Relaxed structures from a DFT study of a Se vacancy near the interface of h-BN on monolayer WSe2

They can include metastable forms and reference structures, such as a clean host or a free molecule. Learned potentials proposed many of the starting structures, and made any amorphous part.

A periodic cell (B168N168Se63W32, charge -2), relaxed in HSE06+D3(BJ):
431
Lattice="13.1978 11.4296 0 -13.1978 11.4296 0 0 0 16.7688" pbc="T T T"
Se -3.399 3.457 1.567
Se -0.063 3.462 1.57
Se 4.921 6.243 1.643
Se -5.057 6.314 1.576
Se -1.748 6.312 1.574
Se 1.588 6.3 1.595
Se -9.997 9.184 1.582
Se -6.717 9.175 1.599
Se -3.432 9.184 1.582
Se -0.118 9.169 1.575
Se 3.195 9.152 1.584
Se 6.482 9.163 1.596
Se 9.774 9.152 1.585
Se -11.624 12.041 1.577
Se -1.799 12.045 1.577
Se 1.518 12.026 1.568
Se 4.833 12.026 1.569
Se 8.14 12.023 1.569
Se 11.455 12.029 1.569
Se -8.273 12.059 1.587
Se -5.151 12.054 1.585
Se -0.169 14.893 1.571
Se 3.163 14.887 1.568
Se 6.483 14.885 1.569
Se -5.139 17.679 1.641
Se -1.811 17.727 1.596
Se 1.524 17.745 1.575
Se 4.832 17.74 1.576
Se -0.117 20.598 1.576
Se 3.368 3.445 1.66
Se -3.607 14.876 1.664
W -1.736 2.512 3.21
W 1.577 2.506 3.229
W -3.404 5.358 3.216
W -0.091 5.362 3.222
W -8.363 8.208 3.233
W -5.067 8.21 3.233
W -1.77 8.22 3.22
W 1.535 8.217 3.23
W -9.983 11.087 3.231
W -3.441 11.087 3.231
W -0.134 11.079 3.214
W 3.178 11.078 3.215
W 6.485 11.086 3.222
W 9.795 11.078 3.216
W -1.81 13.939 3.23
W 1.504 13.938 3.211
W 4.824 13.935 3.212
W 8.142 13.933 3.212
W -0.133 16.792 3.224
W 3.177 16.787 3.216
W 6.487 16.785 3.22
W -1.765 19.644 3.231
W 1.539 19.653 3.22
W -0.093 22.509 3.215
W 3.235 5.387 3.271
W 4.84 8.22 3.253
W 8.128 8.223 3.253
W -6.712 11.051 3.278
W -8.128 13.884 3.294
W -5.309 13.876 3.294
W -3.46 16.822 3.274
W -6.705 16.778 3.401
Se 3.259 3.429 4.869
Se -3.398 3.452 4.856
Se -0.083 3.456 4.865
Se -5.053 6.297 4.869
Se -1.755 6.31 4.862
Se 1.545 6.315 4.887
Se -6.717 9.134 4.902
Se -10.012 9.175 4.872
Se -3.416 9.175 4.871
Se -0.125 9.179 4.866
Se 3.176 9.187 4.876
Se 6.482 9.199 4.886
Se 9.792 9.187 4.877
Se -11.643 12.035 4.864
Se -8.362 12.022 4.924
Se -5.061 12.019 4.925
Se -1.78 12.038 4.863
Se 1.518 12.031 4.856
Se 4.829 12.036 4.862
Se 8.144 12.032 4.862
Se 11.455 12.035 4.856
Se -3.499 14.859 4.867
Se -0.149 14.886 4.866
Se 3.163 14.882 4.857
Se 6.484 14.878 4.859
Se -1.767 17.742 4.891
Se 1.532 17.743 4.863
Se 4.829 17.724 4.87
Se -0.109 20.609 4.867
Se 4.826 6.357 4.952
Se -5.047 17.794 4.955
Se -6.716 14.928 5.065
B 0.303 1.162 8.272
B -2.054 1.977 8.28
N -0.641 2.249 8.272
B 2.189 2.795 8.304
N -2.996 3.066 8.29
B -0.168 3.611 8.268
N 1.245 3.883 8.286
B -2.525 4.427 8.267
B 4.073 4.427 8.319
N -1.112 4.7 8.269
B -4.883 5.244 8.264
B 1.717 5.244 8.29
N -3.469 5.516 8.259
N 3.13 5.516 8.301
B -0.641 6.061 8.283
B 5.958 6.06 8.336
N -5.827 6.332 8.289
N 0.772 6.332 8.303
B -2.997 6.877 8.269
B 3.602 6.876 8.303
N -8.182 7.15 8.288
N -1.583 7.15 8.287
N 5.016 7.15 8.335
B -5.354 7.693 8.293
B 1.245 7.692 8.296
B 7.843 7.691 8.318
N -3.94 7.964 8.278
N 2.659 7.964 8.291
B -7.71 8.51 8.296
B -1.111 8.51 8.284
B 5.488 8.509 8.311
N -6.296 8.781 8.316
N 0.303 8.781 8.299
N 6.902 8.781 8.32
B -10.067 9.326 8.274
B -3.469 9.326 8.274
B 3.13 9.325 8.275
B 9.729 9.325 8.275
N -8.653 9.598 8.289
N -2.054 9.598 8.275
N 4.545 9.598 8.284
B -5.826 10.142 8.3
B 0.773 10.142 8.273
B 7.372 10.14 8.28
N -11.01 10.414 8.279
N -4.412 10.414 8.292
N 2.187 10.414 8.272
N 8.786 10.414 8.274
B -8.183 10.96 8.302
B -1.584 10.96 8.275
B 5.015 10.958 8.273
B 11.614 10.958 8.27
N -6.768 11.231 8.305
N -0.169 11.231 8.264
N 6.43 11.23 8.265
B -10.539 11.776 8.299
B -3.941 11.776 8.305
B 2.658 11.775 8.277
B 9.257 11.775 8.277
N -9.126 12.047 8.329
N -2.527 12.047 8.304
N 4.072 12.047 8.287
N 10.671 12.047 8.286
B -6.297 12.592 8.321
B 0.302 12.592 8.268
B 6.901 12.591 8.265
N -11.481 12.865 8.3
N -4.883 12.865 8.332
N 1.716 12.865 8.282
N 8.315 12.865 8.281
B -8.654 13.408 8.336
B -2.056 13.408 8.3
B 4.544 13.407 8.278
N -7.24 13.679 8.342
N -0.641 13.679 8.277
N 5.958 13.679 8.265
B -4.411 14.225 8.329
B 2.188 14.225 8.277
B 8.787 14.224 8.275
N -9.596 14.496 8.341
N -2.996 14.496 8.328
N 3.602 14.496 8.288
B -6.768 15.04 8.328
B -0.17 15.041 8.267
B 6.43 15.04 8.256
N -5.353 15.313 8.338
N 1.245 15.313 8.267
N 7.844 15.313 8.262
B -2.527 15.856 8.295
B 4.073 15.856 8.264
N -7.711 16.129 8.335
N -1.112 16.129 8.28
N 5.487 16.129 8.262
B -4.883 16.673 8.322
B 1.715 16.674 8.266
N -3.469 16.945 8.301
N 3.13 16.945 8.258
B -0.642 17.49 8.287
B 5.958 17.49 8.277
N -5.827 17.762 8.344
N 0.772 17.762 8.291
B -2.998 18.306 8.294
B 3.602 18.307 8.268
N -1.583 18.579 8.302
B 1.245 19.122 8.287
N -3.94 19.394 8.297
N 2.659 19.394 8.276
B -1.111 19.939 8.291
N 0.303 20.21 8.3
N -2.054 21.028 8.277
B 0.774 21.571 8.276
N -0.169 22.66 8.265
N 0.301 1.162 11.621
N -2.056 1.978 11.612
B -0.642 2.25 11.617
N 2.186 2.795 11.635
B -2.998 3.067 11.61
N -0.17 3.611 11.62
B 1.244 3.883 11.629
N -2.527 4.428 11.611
N 4.072 4.428 11.649
B -1.113 4.7 11.616
N -4.884 5.244 11.609
N 1.715 5.244 11.631
B -3.47 5.516 11.611
B 3.129 5.516 11.64
N -0.642 6.06 11.618
B -5.827 6.333 11.612
B 0.773 6.332 11.624
N -2.998 6.877 11.614
N 3.6 6.877 11.638
B -8.183 7.149 11.615
B -1.584 7.149 11.616
B 5.015 7.149 11.641
N -5.355 7.693 11.617
N 1.244 7.693 11.623
N 7.843 7.693 11.639
B -3.941 7.965 11.617
B 2.658 7.965 11.628
N -7.712 8.51 11.621
N -1.113 8.509 11.617
N 5.486 8.51 11.634
B -6.298 8.782 11.623
B 0.301 8.781 11.619
B 6.9 8.781 11.632
N -10.069 9.326 11.622
N -3.47 9.326 11.622
N 3.129 9.326 11.623
N 9.728 9.326 11.624
B -8.655 9.598 11.627
B -2.056 9.598 11.62
B 4.543 9.598 11.625
N -5.827 10.142 11.632
N 0.772 10.142 11.617
N 7.371 10.143 11.622
B -11.011 10.415 11.624
B -4.413 10.415 11.63
B 2.186 10.414 11.617
B 8.785 10.414 11.62
N -8.183 10.959 11.636
N -1.584 10.959 11.622
N 5.015 10.959 11.617
N 11.613 10.959 11.616
B -6.769 11.231 11.64
B -0.17 11.231 11.618
B 6.428 11.231 11.616
N -10.54 11.775 11.631
N -3.941 11.775 11.636
N 2.658 11.775 11.613
N 9.257 11.775 11.613
B -9.126 12.048 11.639
B -2.527 12.047 11.63
B 4.072 12.047 11.612
B 10.671 12.047 11.613
N -6.298 12.591 11.649
N 0.301 12.591 11.617
N 6.9 12.592 11.61
B -11.483 12.864 11.629
B -4.884 12.864 11.646
B 1.715 12.864 11.613
B 8.314 12.864 11.61
N -8.655 13.408 11.648
N -2.056 13.408 11.631
N 4.543 13.408 11.608
B -0.642 13.68 11.623
B 5.957 13.68 11.608
N -4.413 14.224 11.649
N 2.186 14.224 11.611
N 8.785 14.224 11.607
B -9.597 14.497 11.645
B -2.999 14.497 11.64
B 3.6 14.496 11.608
N -0.17 15.041 11.621
N 6.428 15.041 11.606
B 1.243 15.313 11.614
B 7.843 15.313 11.607
N -2.527 15.857 11.637
N 4.072 15.857 11.608
B -1.113 16.129 11.627
B 5.486 16.129 11.608
N 1.715 16.674 11.613
B -3.47 16.946 11.642
B 3.129 16.946 11.611
N -0.642 17.49 11.623
N 5.957 17.49 11.611
B -5.827 17.762 11.648
B 0.772 17.762 11.617
N -2.999 18.306 11.634
N 3.6 18.306 11.614
B -1.585 18.578 11.626
N 1.244 19.123 11.617
B -3.941 19.395 11.633
B 2.658 19.395 11.617
N -1.113 19.939 11.621
B 0.301 20.211 11.619
B -2.056 21.028 11.62
N 0.772 21.572 11.619
B -0.17 22.661 11.618
N 5.957 6.06 11.651
B -7.241 13.68 11.653
N -6.769 15.041 11.659
B -5.355 15.313 11.654
B -7.712 16.129 11.654
N -4.884 16.674 11.651
B -2.057 1.979 14.934
N -2.999 3.067 14.919
B -2.528 4.428 14.948
B -4.886 5.245 14.949
B -0.643 6.062 14.948
N -5.829 6.333 14.931
N 0.769 6.334 14.944
N -8.185 7.151 14.937
N -1.586 7.151 14.936
B -5.357 7.694 14.94
B 1.242 7.694 14.947
B -7.713 8.512 14.947
B -1.114 8.511 14.942
N -6.298 8.782 14.934
N 0.3 8.783 14.928
N 6.899 8.782 14.944
B 2.655 11.777 14.942
B 9.255 11.776 14.942
N -2.53 12.049 14.946
N 4.069 12.048 14.929
N 10.668 12.048 14.93
N -11.484 12.866 14.948
N 1.714 12.866 14.933
N 8.313 12.866 14.931
B 4.541 13.408 14.932
N 5.956 13.68 14.944
B 2.185 14.226 14.937
B 8.785 14.226 14.933
N 3.6 14.497 14.92
N 7.842 15.314 14.946
B 4.07 15.858 14.947
N 5.484 16.13 14.949
B 5.955 17.492 14.942
N 0.77 17.763 14.935
N -1.586 18.581 14.949
B 1.242 19.123 14.94
B -1.114 19.94 14.947
N 0.301 20.212 14.928
B 0.3 1.163 14.959
N -0.643 2.251 14.951
B 2.186 2.796 14.961
B -0.171 3.612 14.964
N 1.243 3.885 14.966
B 4.07 4.428 14.999
N -1.115 4.701 14.954
B 1.714 5.245 14.973
N -3.471 5.517 14.956
N 3.127 5.517 14.99
B 5.955 6.061 14.994
B -3 6.878 14.953
B 3.599 6.878 14.983
N 5.013 7.151 14.97
B 7.841 7.693 14.965
N -3.943 7.966 14.951
N 2.656 7.966 14.964
B 5.485 8.51 14.962
B -10.07 9.327 14.967
B -3.472 9.327 14.965
B 3.128 9.327 14.969
B 9.727 9.326 14.969
N -8.655 9.599 14.964
N -2.057 9.6 14.956
N 4.542 9.6 14.963
B -5.828 10.144 14.967
B 0.771 10.143 14.954
B 7.37 10.142 14.959
N -11.013 10.415 14.962
N -4.414 10.416 14.965
N 2.184 10.416 14.956
N 8.784 10.415 14.959
B -8.185 10.961 14.978
B -1.587 10.961 14.96
B 5.012 10.96 14.956
B 11.612 10.96 14.955
N -6.771 11.232 14.983
N -0.172 11.232 14.962
N 6.427 11.232 14.961
B -10.542 11.777 14.961
B -3.944 11.777 14.965
N -9.129 12.048 14.963
B -6.299 12.593 15.001
B 0.299 12.593 14.957
B 6.899 12.592 14.95
N -4.885 12.866 14.975
B -8.656 13.409 14.985
B -2.058 13.409 14.96
N -7.242 13.681 15.017
N -0.643 13.681 14.959
B -4.414 14.227 14.995
N -9.598 14.497 14.962
N -2.999 14.497 14.967
B -6.771 15.042 15.029
B -0.172 15.042 14.97
B 6.427 15.041 14.953
N -5.357 15.314 15.022
N 1.243 15.314 14.954
B -2.529 15.858 14.986
N -7.714 16.13 15.017
N -1.114 16.131 14.972
B -4.886 16.675 15.007
B 1.713 16.675 14.954
N -3.471 16.947 14.996
N 3.128 16.946 14.958
B -0.644 17.491 14.955
N -5.83 17.763 14.974
B -3 18.307 14.978
B 3.599 18.308 14.954
N -3.943 19.395 14.969
N 2.656 19.395 14.952
N -2.056 21.029 14.957
B 0.771 21.572 14.955
N -0.172 22.661 14.961
